Relaxed structures: Ti3MoC4

In Ti3MoC4, every Ti atom was replaced by Al, Zr, Nb or Ta. Each began in the structure of Ti3MoC4, and the atoms and the lattice relaxed within its symmetry.

Ti3MoC4 (R-3m), relaxed in BEEF-vdW (VASP):
{"group": "R-3m", "cell": {"a": 3.063, "c": 30.193}, "sites": [["C", "6c", 0, 0, 0.1246], ["C", "6c", 0, 0, 0.375], ["Mo", "3b", 0, 0, 0.5], ["Ti", "3a", 0, 0, 0], ["Ti", "6c", 0, 0, 0.2504]]}

Ti3MoC4 (R-3m), relaxed in r2SCAN+SOC (our DFT code):
{"group": "R-3m", "cell": {"a": 3.057, "c": 30.117}, "sites": [["C", "6c", 0, 0, 0.1247], ["C", "6c", 0, 0, 0.375], ["Mo", "3b", 0, 0, 0.5], ["Ti", "3a", 0, 0, 0], ["Ti", "6c", 0, 0, 0.2503]]}

Ti3MoC4 (R-3m), relaxed in HSE03 (our DFT code):
{"group": "R-3m", "cell": {"a": 3.039, "c": 29.957}, "sites": [["C", "6c", 0, 0, 0.1246], ["C", "6c", 0, 0, 0.375], ["Mo", "3b", 0, 0, 0.5], ["Ti", "3a", 0, 0, 0], ["Ti", "6c", 0, 0, 0.2501]]}

Ti3MoC4 (R-3m), relaxed in HSE06 (our DFT code):
{"group": "R-3m", "cell": {"a": 3.037, "c": 29.942}, "sites": [["C", "6c", 0, 0, 0.1246], ["C", "6c", 0, 0, 0.375], ["Mo", "3b", 0, 0, 0.5], ["Ti", "3a", 0, 0, 0], ["Ti", "6c", 0, 0, 0.2501]]}

Al3MoC4 (R-3m), relaxed in PBEsol (our DFT code):
{"group": "R-3m", "cell": {"a": 2.965, "c": 30.539}, "sites": [["Al", "3a", 0, 0, 0], ["Al", "6c", 0, 0, 0.2524], ["C", "6c", 0, 0, 0.1247], ["C", "6c", 0, 0, 0.3753], ["Mo", "3b", 0, 0, 0.5]]}

Al3MoC4 (R-3m), relaxed in BEEF-vdW (VASP):
{"group": "R-3m", "cell": {"a": 2.984, "c": 30.661}, "sites": [["Al", "3a", 0, 0, 0], ["Al", "6c", 0, 0, 0.2527], ["C", "6c", 0, 0, 0.1243], ["C", "6c", 0, 0, 0.3752], ["Mo", "3b", 0, 0, 0.5]]}

Al3MoC4 (R-3m), relaxed in HSE03 (our DFT code):
{"group": "R-3m", "cell": {"a": 2.964, "c": 30.582}, "sites": [["Al", "3a", 0, 0, 0], ["Al", "6c", 0, 0, 0.2526], ["C", "6c", 0, 0, 0.1252], ["C", "6c", 0, 0, 0.3754], ["Mo", "3b", 0, 0, 0.5]]}

Al3MoC4 (R-3m), relaxed in HSE06 (our DFT code):
{"group": "R-3m", "cell": {"a": 2.964, "c": 30.562}, "sites": [["Al", "3a", 0, 0, 0], ["Al", "6c", 0, 0, 0.2527], ["C", "6c", 0, 0, 0.1253], ["C", "6c", 0, 0, 0.3755], ["Mo", "3b", 0, 0, 0.5]]}

Zr3MoC4 (R-3m), relaxed in PBEsol (our DFT code):
{"group": "R-3m", "cell": {"a": 3.237, "c": 31.671}, "sites": [["C", "6c", 0, 0, 0.1294], ["C", "6c", 0, 0, 0.3765], ["Mo", "3b", 0, 0, 0.5], ["Zr", "3a", 0, 0, 0], ["Zr", "6c", 0, 0, 0.2472]]}

Zr3MoC4 (R-3m), relaxed in BEEF-vdW (VASP):
{"group": "R-3m", "cell": {"a": 3.269, "c": 31.955}, "sites": [["C", "6c", 0, 0, 0.1291], ["C", "6c", 0, 0, 0.3764], ["Mo", "3b", 0, 0, 0.5], ["Zr", "3a", 0, 0, 0], ["Zr", "6c", 0, 0, 0.2472]]}

Zr3MoC4 (R-3m), relaxed in HSE03 (our DFT code):
{"group": "R-3m", "cell": {"a": 3.247, "c": 31.773}, "sites": [["C", "6c", 0, 0, 0.1293], ["C", "6c", 0, 0, 0.3765], ["Mo", "3b", 0, 0, 0.5], ["Zr", "3a", 0, 0, 0], ["Zr", "6c", 0, 0, 0.2471]]}

Zr3MoC4 (R-3m), relaxed in HSE06 (our DFT code):
{"group": "R-3m", "cell": {"a": 3.245, "c": 31.754}, "sites": [["C", "6c", 0, 0, 0.1293], ["C", "6c", 0, 0, 0.3765], ["Mo", "3b", 0, 0, 0.5], ["Zr", "3a", 0, 0, 0], ["Zr", "6c", 0, 0, 0.2471]]}

Nb3MoC4 (R-3m), unstable to distortion according to a learned potential, relaxed in PBEsol (our DFT code):
{"group": "R-3m", "cell": {"a": 3.129, "c": 30.535}, "sites": [["C", "6c", 0, 0, 0.1265], ["C", "6c", 0, 0, 0.3758], ["Mo", "3b", 0, 0, 0.5], ["Nb", "3a", 0, 0, 0], ["Nb", "6c", 0, 0, 0.249]]}

Nb3MoC4 (R-3m), unstable to distortion according to a learned potential, relaxed in BEEF-vdW (VASP):
{"group": "R-3m", "cell": {"a": 3.155, "c": 30.791}, "sites": [["C", "6c", 0, 0, 0.1263], ["C", "6c", 0, 0, 0.3758], ["Mo", "3b", 0, 0, 0.5], ["Nb", "3a", 0, 0, 0], ["Nb", "6c", 0, 0, 0.2491]]}

Nb3MoC4 (R-3m), unstable to distortion according to a learned potential, relaxed in HSE03 (our DFT code):
{"group": "R-3m", "cell": {"a": 3.134, "c": 30.497}, "sites": [["C", "6c", 0, 0, 0.1264], ["C", "6c", 0, 0, 0.3759], ["Mo", "3b", 0, 0, 0.5], ["Nb", "3a", 0, 0, 0], ["Nb", "6c", 0, 0, 0.2488]]}

Nb3MoC4 (R-3m), unstable to distortion according to a learned potential, relaxed in HSE06 (our DFT code):
{"group": "R-3m", "cell": {"a": 3.133, "c": 30.472}, "sites": [["C", "6c", 0, 0, 0.1263], ["C", "6c", 0, 0, 0.3759], ["Mo", "3b", 0, 0, 0.5], ["Nb", "3a", 0, 0, 0], ["Nb", "6c", 0, 0, 0.2488]]}

Ta3MoC4 (R-3m), unstable to distortion according to a learned potential, relaxed in PBEsol (our DFT code):
{"group": "R-3m", "cell": {"a": 3.125, "c": 30.484}, "sites": [["C", "6c", 0, 0, 0.1258], ["C", "6c", 0, 0, 0.3758], ["Mo", "3b", 0, 0, 0.5], ["Ta", "3a", 0, 0, 0], ["Ta", "6c", 0, 0, 0.249]]}

Ta3MoC4 (R-3m), unstable to distortion according to a learned potential, relaxed in BEEF-vdW (VASP):
{"group": "R-3m", "cell": {"a": 3.153, "c": 30.75}, "sites": [["C", "6c", 0, 0, 0.1256], ["C", "6c", 0, 0, 0.3758], ["Mo", "3b", 0, 0, 0.5], ["Ta", "3a", 0, 0, 0], ["Ta", "6c", 0, 0, 0.249]]}

Ta3MoC4 (R-3m), unstable to distortion according to a learned potential, relaxed in r2SCAN+SOC (our DFT code):
{"group": "R-3m", "cell": {"a": 3.142, "c": 30.64}, "sites": [["C", "6c", 0, 0, 0.1254], ["C", "6c", 0, 0, 0.3758], ["Mo", "3b", 0, 0, 0.5], ["Ta", "3a", 0, 0, 0], ["Ta", "6c", 0, 0, 0.2491]]}

Ta3MoC4 (R-3m), unstable to distortion according to a learned potential, relaxed in HSE03 (our DFT code):
{"group": "R-3m", "cell": {"a": 3.133, "c": 30.504}, "sites": [["C", "6c", 0, 0, 0.1257], ["C", "6c", 0, 0, 0.3759], ["Mo", "3b", 0, 0, 0.5], ["Ta", "3a", 0, 0, 0], ["Ta", "6c", 0, 0, 0.2486]]}

Ta3MoC4 (R-3m), unstable to distortion according to a learned potential, relaxed in HSE06 (our DFT code):
{"group": "R-3m", "cell": {"a": 3.132, "c": 30.486}, "sites": [["C", "6c", 0, 0, 0.1257], ["C", "6c", 0, 0, 0.3759], ["Mo", "3b", 0, 0, 0.5], ["Ta", "3a", 0, 0, 0], ["Ta", "6c", 0, 0, 0.2486]]}

Al3MoC4 (R-3m), held on the lattice of Ti3MoC4, relaxed in r2SCAN (our DFT code):
{"group": "R-3m", "cell": {"a": 3.057, "c": 30.114}, "sites": [["Al", "3a", 0, 0, 0], ["Al", "6c", 0, 0, 0.2542], ["C", "6c", 0, 0, 0.1253], ["C", "6c", 0, 0, 0.3754], ["Mo", "3b", 0, 0, 0.5]]}

Al3MoC4 (R-3m), held on the lattice of Ti3MoC4, relaxed in PBEsol (our DFT code):
{"group": "R-3m", "cell": {"a": 3.034, "c": 29.902}, "sites": [["Al", "3a", 0, 0, 0], ["Al", "6c", 0, 0, 0.2534], ["C", "6c", 0, 0, 0.1249], ["C", "6c", 0, 0, 0.3753], ["Mo", "3b", 0, 0, 0.5]]}

Al3MoC4 (R-3m), held on the lattice of Ti3MoC4, relaxed in BEEF-vdW (VASP):
{"group": "R-3m", "cell": {"a": 3.063, "c": 30.192}, "sites": [["Al", "3a", 0, 0, 0], ["Al", "6c", 0, 0, 0.2537], ["C", "6c", 0, 0, 0.1247], ["C", "6c", 0, 0, 0.3753], ["Mo", "3b", 0, 0, 0.5]]}

Al3MoC4 (R-3m), held on the lattice of Ti3MoC4, relaxed in HSE03 (our DFT code):
{"group": "R-3m", "cell": {"a": 3.039, "c": 29.957}, "sites": [["Al", "3a", 0, 0, 0], ["Al", "6c", 0, 0, 0.2544], ["C", "6c", 0, 0, 0.1257], ["C", "6c", 0, 0, 0.3755], ["Mo", "3b", 0, 0, 0.5]]}

Al3MoC4 (R-3m), held on the lattice of Ti3MoC4, relaxed in HSE06 (our DFT code):
{"group": "R-3m", "cell": {"a": 3.037, "c": 29.942}, "sites": [["Al", "3a", 0, 0, 0], ["Al", "6c", 0, 0, 0.2546], ["C", "6c", 0, 0, 0.1259], ["C", "6c", 0, 0, 0.3756], ["Mo", "3b", 0, 0, 0.5]]}
